Relaxed structures from a DFT study of Cu on Sn's site in free-standing monolayer 1T-SnS2

They can include metastable forms and reference structures, such as a clean host or a free molecule. Learned potentials proposed many of the starting structures, and made any amorphous part.

A slab (CuS72Sn35, charge +1), relaxed in HSE06:
108
Lattice="21.9573 0 0 -10.9787 19.0156 0 0 0 19" pbc="T T F"
S 21.572 0.445 7.54
S 19.807 1.311 7.856
S 0.09 4.318 8.226
S 18.246 4.321 8.222
S 12.792 1.072 8.322
S 16.447 1.059 8.279
S 10.968 4.24 8.337
S 14.622 4.252 8.302
S -1.841 7.445 8.287
S 1.862 7.417 8.323
S 5.496 7.392 8.324
S 9.153 7.409 8.336
S 12.806 7.425 8.34
S 16.452 7.444 8.321
S 0.012 10.582 8.333
S 3.676 10.576 8.326
S 7.342 10.587 8.331
S 1.837 13.743 8.333
S 5.506 13.734 8.309
S 3.655 16.912 8.306
S 7.325 16.89 8.259
S 9.131 1.059 8.369
S 3.619 4.163 8.36
S 7.299 4.209 8.352
S -3.661 10.59 8.353
S 10.996 10.604 8.366
S 14.643 10.598 8.373
S -5.474 13.745 8.402
S -1.823 13.75 8.371
S 9.2 13.787 8.357
S 12.844 13.771 8.41
S -3.645 16.913 8.431
S 0 16.913 8.357
S 11.137 16.919 8.366
S 5.414 0.991 8.474
S -7.232 16.946 8.478
Sn -1.805 3.21 9.555
Cu -10.803 18.804 9.604
Sn 16.475 3.189 9.708
Sn -3.673 6.36 9.737
Sn -0.025 6.409 9.714
Sn 5.495 15.853 9.736
Sn 7.281 18.965 9.737
Sn 11.006 0.01 9.802
Sn 14.635 0.015 9.755
Sn 5.5 3.165 9.823
Sn 9.164 3.184 9.802
Sn 12.818 3.188 9.774
Sn 3.681 6.391 9.785
Sn 7.332 6.353 9.78
Sn 10.986 6.357 9.786
Sn 14.639 6.356 9.773
Sn -5.488 9.517 9.808
Sn -1.827 9.534 9.778
Sn 1.844 9.541 9.781
Sn 5.509 9.539 9.777
Sn 9.162 9.531 9.792
Sn 12.812 9.525 9.813
Sn -3.634 12.672 9.83
Sn 0.021 12.689 9.795
Sn 3.678 12.695 9.774
Sn 7.336 12.708 9.782
Sn 10.992 12.71 9.84
Sn -1.788 15.845 9.84
Sn 1.851 15.857 9.781
Sn 9.151 15.897 9.801
Sn 1.804 3.378 9.883
Sn -7.304 12.673 9.856
Sn -9.1 15.844 9.905
Sn -5.43 15.799 9.884
Sn -3.59 19.012 9.874
Sn -7.121 18.874 10.126
S 0.074 1.847 10.706
S 9.182 18.063 11.026
S 18.377 2.128 11.063
S -1.787 5.225 11.122
S 3.596 2.122 11.23
S 10.995 2.129 11.242
S 14.671 2.132 11.197
S 5.469 5.292 11.233
S 9.142 5.295 11.24
S 12.815 5.294 11.229
S 16.488 5.279 11.194
S -3.635 8.435 11.226
S 0.005 8.458 11.215
S 3.672 8.474 11.235
S 7.316 8.462 11.228
S 10.975 8.461 11.248
S 1.852 11.632 11.238
S 5.503 11.641 11.228
S 3.684 14.805 11.218
S 7.314 14.821 11.217
S 1.857 17.974 11.234
S 5.482 17.968 11.198
S -9.206 18.073 11.153
S 7.324 2.125 11.28
S 1.805 5.371 11.283
S 14.644 8.452 11.251
S -5.465 11.614 11.284
S -1.8 11.617 11.258
S 9.145 11.642 11.25
S 12.813 11.631 11.288
S -7.283 14.792 11.338
S -3.607 14.769 11.311
S 0.042 14.793 11.262
S 10.965 14.828 11.293
S -1.77 17.967 11.297
S -5.337 17.901 11.46

A slab (CuS72Sn35, net moment 1 μB), relaxed in HSE06:
108
Lattice="21.9573 0 0 -10.9787 19.0156 0 0 0 19" pbc="T T F"
S 9.135 1.051 8.048
S 12.824 1.051 8.05
S 10.979 4.215 8.041
S 9.141 7.38 8.035
S 12.816 7.379 8.036
S 10.979 10.545 8.013
S 7.309 10.553 8.031
S 14.648 10.552 8.03
S -5.489 13.736 8.034
S 5.489 13.737 8.036
S 9.145 13.716 7.985
S 12.812 13.715 7.984
S -7.32 16.923 8.013
S -3.667 16.911 8.049
S 7.32 16.923 8.015
S 10.979 16.92 7.978
S 5.439 1.061 8.053
S 16.517 1.061 8.056
S 0 4.238 8.12
S 3.608 4.191 8.098
S 7.297 4.215 8.054
S 14.661 4.215 8.056
S 18.348 4.192 8.1
S -1.822 7.394 8.09
S 1.822 7.394 8.09
S 5.468 7.379 8.06
S 16.489 7.379 8.061
S -3.653 10.565 8.06
S 0 10.567 8.074
S 3.654 10.566 8.061
S -1.829 13.74 8.058
S 1.831 13.74 8.059
S 0.001 16.905 8.057
S 3.668 16.911 8.051
S 1.64 0.991 8.2
S 20.313 0.994 8.197
Sn 10.979 12.672 9.441
Sn 9.189 15.858 9.399
Sn 12.769 15.858 9.399
Cu 0 0 9.5
Sn 3.608 -0.001 9.499
Sn 7.293 0 9.498
Sn 10.979 0 9.499
Sn 14.664 0 9.501
Sn 18.35 0.001 9.5
Sn 5.465 3.163 9.518
Sn 9.141 3.164 9.491
Sn 12.816 3.164 9.492
Sn 16.492 3.164 9.521
Sn -3.647 6.333 9.533
Sn 3.647 6.333 9.532
Sn 7.312 6.331 9.495
Sn 10.979 6.331 9.484
Sn 14.645 6.331 9.497
Sn -5.489 9.508 9.499
Sn -1.831 9.514 9.526
Sn 1.831 9.514 9.527
Sn 5.489 9.508 9.499
Sn 9.148 9.501 9.472
Sn 12.81 9.501 9.472
Sn -3.666 12.684 9.501
Sn 0 12.685 9.515
Sn 3.667 12.685 9.503
Sn 7.331 12.683 9.468
Sn 14.627 12.683 9.466
Sn -5.513 15.852 9.478
Sn -1.837 15.851 9.506
Sn 1.838 15.852 9.508
Sn 5.514 15.853 9.481
Sn -1.79 3.157 9.601
Sn 1.79 3.157 9.601
Sn 0 6.343 9.558
S -9.334 18.022 10.803
S 9.339 18.025 10.8
S 7.311 2.104 10.947
S 10.978 2.11 10.941
S 14.646 2.105 10.95
S 9.148 5.276 10.939
S 12.808 5.276 10.94
S 7.325 8.45 10.938
S 10.979 8.448 10.925
S 14.632 8.45 10.938
S -5.51 11.637 10.937
S 5.51 11.637 10.939
S 9.157 11.621 10.909
S 12.801 11.621 10.909
S -7.368 14.823 10.899
S -3.682 14.801 10.942
S 3.682 14.801 10.945
S 7.37 14.824 10.901
S 10.979 14.778 10.879
S -5.538 17.955 10.943
S -1.845 17.964 10.948
S 5.54 17.955 10.946
S 0 2.096 11.022
S 3.659 2.092 10.984
S 18.299 2.093 10.986
S -1.833 5.301 11.015
S 1.834 5.3 11.014
S 5.49 5.279 10.963
S 16.468 5.28 10.965
S -3.669 8.463 10.968
S 0 8.471 10.986
S 3.67 8.463 10.968
S -1.837 11.636 10.963
S 1.837 11.636 10.964
S 0 14.801 10.957
S 1.844 17.964 10.95

A slab (CuS72Sn35, net moment 1 μB), relaxed in HSE06:
108
Lattice="21.9573 0 0 -10.9787 19.0156 0 0 0 19" pbc="T T F"
S 1.025 1.264 7.915
S 20.934 1.263 7.914
S 10.977 16.751 7.885
S 9.124 1.043 8.016
S 12.835 1.043 8.017
S 7.275 4.191 8.018
S 10.979 4.2 8.001
S 14.682 4.191 8.019
S 5.461 7.371 8.027
S 9.136 7.364 7.999
S 12.821 7.364 7.999
S 16.496 7.371 8.027
S 7.306 10.534 8.003
S 10.978 10.532 7.991
S 14.651 10.534 8.002
S -3.662 10.58 8.021
S 0 10.588 8.045
S 3.663 10.581 8.022
S -5.487 13.731 7.993
S -1.829 13.748 8.022
S 1.83 13.748 8.023
S 5.487 13.732 7.996
S 9.123 13.682 7.975
S 12.833 13.682 7.974
S -3.673 16.911 8.046
S 0 16.904 8.024
S 3.674 16.911 8.049
S 5.364 0.995 8.12
S 16.592 0.994 8.122
S 3.561 4.183 8.088
S 18.396 4.182 8.088
S 0.001 4.467 8.087
S -1.825 7.459 8.072
S 1.825 7.459 8.073
S -7.289 16.978 8.05
S 7.289 16.978 8.053
Sn 10.979 6.322 9.44
Sn 9.15 9.491 9.445
Sn 12.807 9.491 9.445
Sn 7.342 12.669 9.448
Sn 10.978 12.673 9.425
Sn 14.615 12.669 9.447
Sn 9.219 15.87 9.368
Sn 12.738 15.871 9.366
Sn 5.432 3.159 9.484
Sn 9.134 3.162 9.454
Sn 12.824 3.162 9.455
Sn 16.525 3.159 9.485
Sn 7.305 6.322 9.458
Sn 14.652 6.322 9.458
Sn -3.639 6.363 9.504
Sn 3.64 6.364 9.504
Sn -1.845 9.548 9.501
Sn 1.845 9.549 9.502
Sn 5.496 9.51 9.47
Sn 16.461 9.51 9.47
Sn -3.672 12.679 9.461
Sn 0 12.691 9.476
Sn 3.671 12.68 9.464
Sn -5.503 15.797 9.465
Sn -1.833 15.843 9.479
Sn 1.833 15.843 9.48
Sn 5.503 15.797 9.469
Sn -3.651 19.005 9.498
Sn 0 19.009 9.465
Sn 3.651 19.005 9.501
Sn -1.689 3.257 9.597
Sn 1.691 3.259 9.601
Sn 0 6.447 9.586
Cu 10.978 18.95 9.568
Sn -7.212 18.864 9.768
Sn 7.213 18.864 9.77
S -9.244 17.996 10.817
S 9.245 17.995 10.819
S 3.573 2.081 10.917
S 7.296 2.1 10.919
S 10.978 2.104 10.899
S 14.661 2.101 10.921
S 18.387 2.081 10.917
S 5.482 5.268 10.926
S 9.145 5.261 10.898
S 12.812 5.262 10.899
S 16.475 5.268 10.927
S 7.326 8.432 10.906
S 10.979 8.421 10.892
S 14.632 8.432 10.906
S -3.687 8.493 10.945
S 3.687 8.494 10.945
S -5.512 11.636 10.906
S 5.512 11.636 10.908
S 9.162 11.596 10.894
S 12.796 11.596 10.893
S -1.841 11.655 10.935
S 1.84 11.655 10.936
S -7.363 14.804 10.867
S -3.666 14.779 10.922
S -0.001 14.799 10.931
S 3.665 14.779 10.924
S 7.364 14.804 10.87
S 10.979 14.763 10.882
S -1.818 17.957 10.931
S 1.817 17.957 10.933
S -1.867 5.385 11.013
S 1.868 5.386 11.015
S 0 8.542 10.99
S 0 2.338 11.115
S -5.388 17.874 11.057
S 5.389 17.875 11.061

A slab (CuS72Sn35, charge +1), relaxed in HSE06:
108
Lattice="21.9573 0 0 -10.9787 19.0156 0 0 0 19" pbc="T T F"
S 10.98 16.716 7.797
S 9.115 13.642 7.925
S 12.844 13.641 7.926
S 0.996 1.181 7.969
S 20.969 1.18 7.965
S 10.979 4.199 8.049
S 9.131 7.352 8.037
S 12.827 7.352 8.038
S 7.298 10.516 8.019
S 10.979 10.507 7.991
S 14.66 10.516 8.021
S -5.479 13.724 8.005
S 5.479 13.725 8.003
S -7.277 16.988 8.032
S 7.278 16.989 8.031
S 9.123 1.05 8.061
S 12.835 1.05 8.062
S 7.263 4.192 8.079
S 14.695 4.193 8.082
S 5.449 7.36 8.091
S 16.508 7.36 8.094
S -3.653 10.567 8.073
S 0 10.578 8.109
S 3.653 10.567 8.07
S -1.826 13.748 8.061
S 1.826 13.748 8.06
S -3.669 16.922 8.076
S 0 16.91 8.065
S 3.67 16.923 8.075
S 5.37 1.022 8.155
S 16.588 1.023 8.156
S 3.524 4.175 8.212
S 18.433 4.175 8.216
S -1.816 7.436 8.174
S 1.815 7.435 8.172
S -0.002 4.41 8.259
Sn 9.212 15.823 9.269
Sn 12.745 15.822 9.269
Sn 10.979 12.65 9.397
Sn 7.339 12.658 9.439
Sn 14.618 12.658 9.442
Sn 9.137 3.164 9.506
Sn 12.82 3.164 9.507
Sn 7.31 6.326 9.515
Sn 10.979 6.322 9.483
Sn 14.647 6.326 9.517
Sn 5.499 9.516 9.514
Sn 9.15 9.485 9.465
Sn 12.807 9.485 9.466
Sn 16.458 9.516 9.517
Sn -3.668 12.68 9.497
Sn 0 12.696 9.525
Sn 3.669 12.68 9.495
Sn -5.495 15.79 9.469
Sn -1.83 15.842 9.517
Sn 1.831 15.842 9.516
Sn 5.496 15.79 9.467
Cu 10.98 18.872 9.454
Sn -3.639 19.005 9.541
Sn 0 19.01 9.51
Sn 3.639 19.005 9.542
Sn 5.445 3.169 9.563
Sn 16.511 3.169 9.567
Sn -3.654 6.387 9.608
Sn 3.654 6.386 9.605
Sn -1.844 9.561 9.576
Sn 1.844 9.56 9.574
Sn 0 6.473 9.701
Sn -1.723 3.332 9.82
Sn 1.722 3.329 9.816
Sn -7.182 18.869 9.755
Sn 7.182 18.87 9.757
S -9.308 18.033 10.709
S 9.308 18.034 10.708
S -7.397 14.828 10.839
S 7.397 14.828 10.837
S 10.978 14.778 10.809
S 10.978 2.1 10.949
S 9.147 5.262 10.95
S 7.332 8.443 10.948
S 10.978 8.431 10.922
S 9.167 11.612 10.887
S 12.79 11.612 10.888
S -5.526 11.656 10.935
S 5.526 11.655 10.932
S -3.679 14.785 10.95
S 3.68 14.785 10.948
S 3.591 2.048 11.002
S 18.365 2.048 11.005
S 7.298 2.09 10.976
S 14.658 2.09 10.978
S 5.489 5.272 11.006
S 12.809 5.262 10.951
S 16.468 5.273 11.009
S 14.625 8.443 10.95
S -3.697 8.518 11.021
S 3.697 8.517 11.019
S -1.845 11.673 10.99
S 1.847 11.673 10.988
S 0.001 14.805 10.974
S -1.822 17.953 10.976
S 1.822 17.953 10.976
S 0.001 8.571 11.082
S -5.415 17.862 11.081
S 5.415 17.862 11.081
S -0.001 2.303 11.203
S -1.874 5.441 11.168
S 1.874 5.439 11.165

A slab (CuS72Sn35, charge -1), relaxed in HSE06:
108
Lattice="21.9573 0 0 -10.9787 19.0156 0 0 0 19" pbc="T T F"
S 2.018 1.165 7.711
S 5.595 1.077 7.898
S -0.05 4.21 7.944
S 3.73 4.306 7.897
S -7.357 16.868 7.945
S 9.204 1.065 8.011
S 7.379 4.259 7.986
S -1.847 7.376 8.023
S 1.828 7.402 7.979
S 5.524 7.438 8.008
S -3.674 10.556 8.04
S -0.016 10.557 8.019
S 3.658 10.57 8.033
S -5.514 13.729 8.024
S -1.844 13.724 8.02
S 1.822 13.729 8.048
S -3.654 16.898 7.981
S 0.004 16.899 8.036
S 12.855 1.049 8.083
S 11.021 4.235 8.055
S 14.674 4.203 8.097
S 18.311 4.156 8.084
S 9.179 7.426 8.053
S 12.827 7.405 8.071
S 16.477 7.376 8.064
S 7.336 10.608 8.08
S 10.977 10.606 8.094
S 14.627 10.582 8.063
S 5.479 13.747 8.111
S 12.755 13.781 8.082
S 3.665 16.888 8.112
S 16.555 1.003 8.193
S 9.146 13.836 8.191
S 7.293 16.888 8.226
S 20.248 0.867 8.27
S 10.875 17.102 8.271
Sn 3.608 0.068 9.228
Sn 1.863 3.091 9.227
Sn 7.309 0.018 9.417
Sn 5.505 3.179 9.364
Sn 0.019 6.29 9.421
Sn 3.67 6.32 9.414
Sn -5.522 15.887 9.422
Cu 0 0 9.505
Sn 10.979 0 9.491
Sn -1.781 3.085 9.503
Sn 9.166 3.175 9.469
Sn 12.83 3.164 9.529
Sn -3.635 6.297 9.502
Sn 10.994 6.347 9.509
Sn 14.656 6.33 9.52
Sn 7.332 6.35 9.466
Sn -5.489 9.508 9.501
Sn -1.83 9.488 9.477
Sn 1.824 9.488 9.456
Sn 5.49 9.508 9.487
Sn 9.155 9.528 9.525
Sn 12.81 9.528 9.518
Sn -7.343 12.719 9.501
Sn -3.677 12.686 9.477
Sn -0.015 12.669 9.475
Sn 3.647 12.666 9.509
Sn 1.814 15.841 9.511
Sn -9.197 15.931 9.503
Sn -1.85 15.852 9.458
Sn 16.501 3.13 9.577
Sn 7.309 12.695 9.568
Sn 10.961 12.725 9.574
Sn 5.473 15.838 9.62
Sn 3.67 18.997 9.57
Sn 9.115 15.924 9.77
Sn 7.37 18.947 9.77
S 0.106 1.917 10.735
S -9.266 18.149 10.735
S 3.69 2.131 10.767
S 1.837 5.183 10.8
S -5.572 18.015 10.802
S 7.316 2.13 10.871
S 10.974 2.117 10.946
S -1.774 5.238 10.919
S 5.502 5.272 10.869
S 9.156 5.287 10.93
S -3.646 8.436 10.937
S 0.007 8.412 10.896
S 3.646 8.41 10.898
S 7.32 8.446 10.943
S -5.496 11.64 10.938
S -1.843 11.613 10.921
S 1.803 11.591 10.926
S -3.691 14.815 10.898
S -0.039 14.781 10.928
S -7.33 14.86 10.92
S -1.873 17.968 10.902
S 14.63 2.116 11.01
S 12.819 5.291 10.969
S 16.491 5.287 10.976
S 10.991 8.457 10.967
S 14.651 8.459 10.959
S 5.454 11.577 10.969
S 9.147 11.611 11.007
S 12.823 11.638 10.975
S 3.599 14.754 10.993
S 1.774 17.95 10.971
S 18.334 2.147 11.057
S 7.245 14.706 11.09
S 11.026 14.803 11.056
S 5.38 17.936 11.091
S 8.957 17.848 11.289

A slab (CuS72Sn35, charge -1), relaxed in HSE06:
108
Lattice="21.9573 0 0 -10.9787 19.0156 0 0 0 19" pbc="T T F"
S 10.979 16.688 7.703
S 9.112 13.632 7.888
S 12.845 13.632 7.887
S -7.306 16.955 7.938
S 7.306 16.955 7.938
S 7.294 10.511 8.009
S 10.979 10.494 7.977
S 14.663 10.511 8.008
S -5.477 13.729 7.98
S -1.825 13.747 8.032
S 1.826 13.747 8.033
S 5.478 13.729 7.981
S -3.665 16.926 8.022
S 0 16.917 8.042
S 3.666 16.926 8.024
S 5.421 1.082 8.082
S 9.128 1.058 8.061
S 12.83 1.058 8.061
S 16.535 1.082 8.082
S 7.279 4.208 8.098
S 10.979 4.205 8.067
S 14.678 4.208 8.097
S -1.811 7.399 8.138
S 1.812 7.399 8.138
S 5.455 7.359 8.094
S 9.134 7.353 8.052
S 12.823 7.353 8.051
S 16.503 7.359 8.093
S -3.649 10.561 8.052
S 0 10.571 8.076
S 3.649 10.561 8.053
S 3.567 4.182 8.205
S 18.39 4.182 8.204
S 0 4.261 8.243
S 1.606 1.053 8.27
S 20.35 1.053 8.27
Sn 9.233 15.857 9.218
Sn 12.725 15.857 9.218
Sn 7.34 12.677 9.41
Sn 10.979 12.659 9.351
Sn 14.617 12.677 9.409
Sn -5.54 15.855 9.417
Sn 5.541 15.855 9.418
Cu 0 0.001 9.499
Sn 3.562 0 9.5
Sn 7.27 0 9.498
Sn 10.979 0 9.499
Sn 14.687 0 9.499
Sn 18.395 0 9.499
Sn 9.132 3.159 9.517
Sn 12.825 3.159 9.517
Sn 7.304 6.323 9.531
Sn 10.979 6.322 9.504
Sn 14.653 6.323 9.53
Sn -5.489 9.508 9.499
Sn -1.833 9.525 9.538
Sn 1.834 9.525 9.539
Sn 5.49 9.508 9.5
Sn 9.145 9.491 9.461
Sn 12.812 9.491 9.46
Sn -3.674 12.693 9.468
Sn 0 12.694 9.495
Sn 3.675 12.693 9.469
Sn -1.846 15.857 9.481
Sn 1.847 15.857 9.482
Sn 5.438 3.161 9.581
Sn 16.519 3.161 9.58
Sn -3.639 6.339 9.588
Sn 3.639 6.339 9.589
Sn 0 6.357 9.647
Sn -1.746 3.159 9.78
Sn 1.745 3.159 9.781
S -9.371 17.963 10.729
S 9.372 17.964 10.728
S -7.411 14.834 10.793
S 7.411 14.834 10.794
S 10.979 14.755 10.755
S 10.979 8.445 10.924
S 7.33 8.455 10.947
S 14.628 8.455 10.946
S 9.167 11.617 10.861
S 12.791 11.617 10.86
S -5.524 11.657 10.905
S -1.845 11.663 10.947
S 1.845 11.663 10.948
S 5.524 11.657 10.906
S -3.7 14.808 10.9
S 0 14.811 10.931
S 3.7 14.808 10.902
S -5.556 17.933 10.915
S 5.557 17.934 10.916
S -1.851 17.958 10.937
S 1.851 17.958 10.937
S 7.313 2.09 10.975
S 10.979 2.099 10.956
S 14.644 2.09 10.975
S 5.501 5.286 11.018
S 9.153 5.269 10.967
S 12.805 5.269 10.966
S 16.457 5.286 11.017
S -3.685 8.505 10.99
S 0 8.522 11.022
S 3.685 8.505 10.991
S 3.672 2.06 11.061
S 18.285 2.061 11.06
S -1.867 5.384 11.111
S 1.867 5.384 11.111
S -0.001 2.33 11.297

A slab (CuS72Sn35, charge -2, net moment 1 μB), relaxed in HSE06:
108
Lattice="21.9573 0 0 -10.9787 19.0156 0 0 0 19" pbc="T T F"
S 19.963 1.153 7.812
S 12.768 1.06 8.026
S 16.397 1.065 7.959
S 0.031 4.229 7.97
S 14.601 4.248 8.012
S 18.257 4.284 7.962
S -1.827 7.409 8.003
S 1.841 7.39 8.031
S 16.446 7.428 8.028
S -3.657 10.571 8.047
S 0.009 10.564 8.032
S 3.666 10.559 8.04
S 1.833 13.725 8.029
S 5.498 13.726 8.023
S -0.006 16.897 8.046
S 3.647 16.894 7.997
S 7.332 16.876 7.961
S 9.121 1.05 8.083
S 3.654 4.187 8.084
S 7.298 4.211 8.092
S 10.951 4.231 8.061
S 5.484 7.384 8.064
S 9.137 7.401 8.07
S 12.79 7.416 8.059
S 7.325 10.572 8.059
S 10.981 10.589 8.086
S 14.632 10.591 8.08
S -5.474 13.739 8.098
S -1.824 13.73 8.059
S 9.18 13.758 8.075
S 12.82 13.785 8.146
S -7.286 16.885 8.149
S -3.657 16.889 8.1
S 1.791 0.944 8.177
S 5.452 1.023 8.153
S 11.058 16.999 8.175
Sn 18.386 0.038 9.338
Sn 20.139 3.073 9.342
Sn 14.659 0.011 9.442
Sn 16.478 3.163 9.411
Sn -0.011 6.286 9.447
Sn 18.299 6.314 9.446
Sn 5.529 15.882 9.438
Cu -0.001 0 9.499
Sn 10.979 0 9.499
Sn 1.768 3.062 9.503
Sn 9.131 3.164 9.528
Sn 12.805 3.17 9.481
Sn 3.635 6.296 9.504
Sn 7.303 6.33 9.519
Sn 10.97 6.344 9.51
Sn 14.636 6.342 9.481
Sn -5.489 9.508 9.499
Sn -1.825 9.488 9.474
Sn 1.83 9.489 9.483
Sn 5.49 9.508 9.499
Sn 9.149 9.527 9.515
Sn 12.804 9.527 9.524
Sn -3.657 12.674 9.517
Sn 0.009 12.672 9.488
Sn 3.676 12.686 9.479
Sn 7.344 12.719 9.495
Sn -1.826 15.846 9.518
Sn 1.848 15.852 9.47
Sn 9.21 15.953 9.495
Sn 5.451 3.134 9.561
Sn -7.32 12.701 9.553
Sn 10.99 12.729 9.552
Sn -5.5 15.852 9.588
Sn -3.681 19.004 9.557
Sn -9.16 15.942 9.658
Sn -7.408 18.978 9.662
S -0.079 2.017 10.825
S 18.264 2.131 10.85
S 5.527 17.993 10.846
S 9.187 18.071 10.822
S 14.636 2.127 10.898
S -1.841 5.231 10.853
S 1.799 5.257 10.924
S 12.803 5.286 10.939
S 16.453 5.277 10.9
S -3.653 8.425 10.919
S -0.002 8.427 10.912
S 3.654 8.444 10.939
S -1.811 11.6 10.939
S 1.842 11.615 10.928
S 5.495 11.632 10.934
S 0.029 14.785 10.938
S 3.681 14.805 10.906
S 7.325 14.829 10.914
S 1.858 17.966 10.915
S 3.647 2.14 11.037
S 7.332 2.122 11.002
S 10.985 2.119 10.952
S 5.482 5.29 10.975
S 9.146 5.291 10.969
S 14.635 8.444 10.951
S 7.313 8.457 10.958
S 10.97 8.452 10.966
S -5.467 11.588 10.97
S 9.138 11.626 10.968
S 12.806 11.607 10.995
S -7.278 14.732 11.037
S -3.622 14.768 10.986
S 10.948 14.787 11.029
S -5.418 17.951 11.04
S -1.789 17.956 10.972
S -8.984 17.862 11.188

A slab (CuS72Sn35, charge -1, net moment 2 μB), relaxed in HSE06:
108
Lattice="21.9573 0 0 -10.9787 19.0156 0 0 0 19" pbc="T T F"
S 1.029 1.266 7.928
S 20.935 1.263 7.929
S 10.979 16.749 7.869
S 9.104 1.047 7.996
S 12.852 1.046 7.996
S 7.27 4.179 8.007
S 10.979 4.2 7.987
S 14.687 4.179 8.006
S 5.449 7.374 8.023
S 9.144 7.365 7.989
S 12.813 7.365 7.989
S 16.509 7.374 8.022
S 7.306 10.532 7.994
S 10.979 10.52 7.98
S 14.651 10.532 7.994
S -3.663 10.569 8.015
S 0 10.588 8.043
S 3.663 10.569 8.015
S -5.496 13.732 7.985
S -1.822 13.749 8.011
S 1.822 13.749 8.01
S 5.495 13.732 7.984
S 9.117 13.681 7.963
S 12.84 13.681 7.963
S -3.678 16.91 8.031
S 0 16.888 8.004
S 3.678 16.91 8.03
S -7.294 16.955 8.032
S 7.294 16.955 8.031
S 5.374 1.001 8.102
S 16.583 1 8.102
S 3.553 4.186 8.091
S 18.406 4.185 8.09
S 0 4.46 8.101
S -1.825 7.458 8.078
S 1.825 7.458 8.078
Sn 9.132 3.159 9.442
Sn 12.825 3.158 9.441
Sn 10.979 6.317 9.43
Sn 9.15 9.488 9.437
Sn 12.808 9.487 9.437
Sn 7.342 12.669 9.439
Sn 10.979 12.669 9.416
Sn 14.615 12.669 9.439
Sn 9.22 15.869 9.354
Sn 12.738 15.869 9.355
Sn 0 19.011 9.446
Sn 5.43 3.157 9.48
Sn 16.528 3.157 9.479
Sn 7.304 6.317 9.452
Sn 14.653 6.317 9.452
Sn -3.64 6.363 9.507
Sn 3.64 6.363 9.508
Sn 5.496 9.51 9.465
Sn 16.461 9.51 9.465
Sn -1.845 9.552 9.502
Sn 1.845 9.552 9.503
Sn -3.671 12.682 9.455
Sn 0 12.696 9.468
Sn 3.671 12.682 9.455
Sn -5.507 15.799 9.456
Sn -1.834 15.847 9.465
Sn 1.834 15.847 9.465
Sn 5.507 15.798 9.455
Sn -3.657 19.007 9.481
Sn 3.656 19.007 9.48
Sn -1.692 3.261 9.616
Sn 1.692 3.261 9.617
Sn 0 6.451 9.597
Cu 10.979 18.935 9.562
Sn -7.229 18.87 9.748
Sn 7.228 18.869 9.747
S -9.259 17.982 10.818
S 9.258 17.982 10.817
S 3.573 2.095 10.925
S 7.295 2.098 10.911
S 10.979 2.117 10.887
S 14.662 2.097 10.91
S 18.385 2.094 10.923
S 5.472 5.264 10.928
S 9.156 5.256 10.891
S 12.801 5.256 10.89
S 16.486 5.263 10.927
S 7.325 8.439 10.901
S 10.979 8.418 10.885
S 14.632 8.439 10.901
S -3.688 8.495 10.946
S 3.688 8.495 10.946
S -5.52 11.634 10.902
S 5.52 11.634 10.901
S 9.153 11.591 10.886
S 12.804 11.591 10.887
S -1.833 11.659 10.932
S 1.833 11.66 10.932
S -7.365 14.801 10.861
S -3.666 14.793 10.914
S 0 14.803 10.92
S 3.665 14.793 10.914
S 7.364 14.801 10.86
S 10.978 14.768 10.871
S -1.832 17.956 10.918
S 1.832 17.956 10.917
S -1.871 5.39 11.025
S 1.872 5.39 11.025
S 0 8.561 10.997
S -5.393 17.879 11.038
S 5.392 17.878 11.038
S 0 2.34 11.131
